Relaxed structures from a DFT study of gaseous Si(tBu)F2; name: (tert-butyl)difluorosilicon

They can include metastable forms and fragments. An ion may have rearranged or come apart. Learned potentials proposed many of the starting structures.

The neutral form of Si(tBu)F2 (4 C, 2 F, 9 H and 1 Si atoms, doublet), relaxed in ωB97X-D3(BJ):
16
pbc="F F F"
Si -1.542 -0.239 -1.115
C 0.369 -1.443 0.539
C 0.037 -0.078 -0.079
C -0.251 0.958 1.022
C 1.181 0.403 -0.984
H 1.273 -1.36 1.167
H 0.566 -2.204 -0.233
H -0.451 -1.81 1.177
H -0.504 1.943 0.598
H 0.644 1.082 1.656
H -1.083 0.641 1.671
H 2.102 0.531 -0.388
H 0.948 1.371 -1.455
H 1.399 -0.323 -1.785
F -2.74 -0.693 -0.145
F -1.949 1.222 -1.647

The cation of Si(tBu)F2 (4 C, 2 F, 9 H and 1 Si atoms, charge +1, singlet), relaxed in ωB97X-D3(BJ):
16
pbc="F F F"
Si -1.581 -0.023 -0.861
C 0.336 -1.45 0.545
C 0.054 -0.051 -0.032
C -0.186 0.989 1.106
C 1.148 0.43 -1.003
H 1.256 -1.384 1.146
H 0.503 -2.196 -0.246
H -0.47 -1.804 1.205
H -0.411 1.998 0.72
H 0.751 1.061 1.681
H -0.978 0.678 1.806
H 2.083 0.531 -0.43
H 0.918 1.412 -1.444
H 1.325 -0.292 -1.814
F -2.785 -0.882 -0.409
F -1.961 0.985 -1.97

The anion of Si(tBu)F2 (4 C, 2 F, 9 H and 1 Si atoms, charge -1, singlet), relaxed in ωB97X-D3(BJ):
16
pbc="F F F"
Si -1.549 -0.364 -1.257
C 0.381 -1.432 0.537
C 0.018 -0.084 -0.093
C -0.273 0.943 1.003
C 1.175 0.402 -0.97
H 1.298 -1.361 1.16
H 0.56 -2.199 -0.239
H -0.437 -1.801 1.179
H -0.55 1.917 0.567
H 0.609 1.1 1.661
H -1.115 0.616 1.636
H 2.112 0.52 -0.386
H 0.94 1.377 -1.431
H 1.378 -0.308 -1.792
F -2.677 -0.593 -0.02
F -1.869 1.268 -1.553

The neutral form of Si(tBu)F (4 C, 1 F, 9 H and 1 Si atoms, singlet), relaxed in ωB97X-D3(BJ):
15
pbc="F F F"
Si 1.051 1.572 -0.9
C 0.928 -1.072 -0.226
C 0.021 0.169 -0.136
C -0.355 0.463 1.321
C -1.233 -0.027 -0.998
H 1.279 -1.257 -1.258
H 0.377 -1.976 0.09
H 1.815 -0.973 0.42
H -0.983 1.366 1.407
H -0.932 -0.376 1.751
H 0.539 0.613 1.946
H -0.978 -0.205 -2.058
H -1.894 0.856 -0.963
H -1.82 -0.895 -0.649
F 2.184 1.741 0.254

The cation of Si(tBu)F (4 C, 1 F, 9 H and 1 Si atoms, charge +1, doublet), relaxed in ωB97X-D3(BJ):
15
pbc="F F F"
Si 1.674 -1.023 0.629
C -0.721 -1.105 -0.953
C 0.017 -0.133 -0.051
C 0.619 1.075 -0.764
C -0.688 0.18 1.268
H -1.632 -0.599 -1.317
H -1.04 -2.013 -0.42
H -0.129 -1.39 -1.836
H -0.231 1.673 -1.142
H 1.224 0.795 -1.641
H 1.204 1.725 -0.096
H -0.103 0.842 1.923
H -0.985 -0.727 1.819
H -1.621 0.713 1.007
F 2.412 -0.011 1.573

The anion of Si(tBu)F (4 C, 1 F, 9 H and 1 Si atoms, charge -1, doublet), relaxed in ωB97X-D3(BJ):
15
pbc="F F F"
Si 1.003 1.733 -0.881
C 0.91 -1.078 -0.218
C 0.031 0.176 -0.15
C -0.363 0.436 1.308
C -1.227 -0.029 -0.997
H 1.19 -1.311 -1.26
H 0.39 -1.967 0.202
H 1.845 -0.933 0.35
H -1.019 1.32 1.39
H -0.902 -0.431 1.749
H 0.529 0.63 1.927
H -0.968 -0.21 -2.056
H -1.875 0.865 -0.968
H -1.826 -0.894 -0.642
F 2.284 1.693 0.244
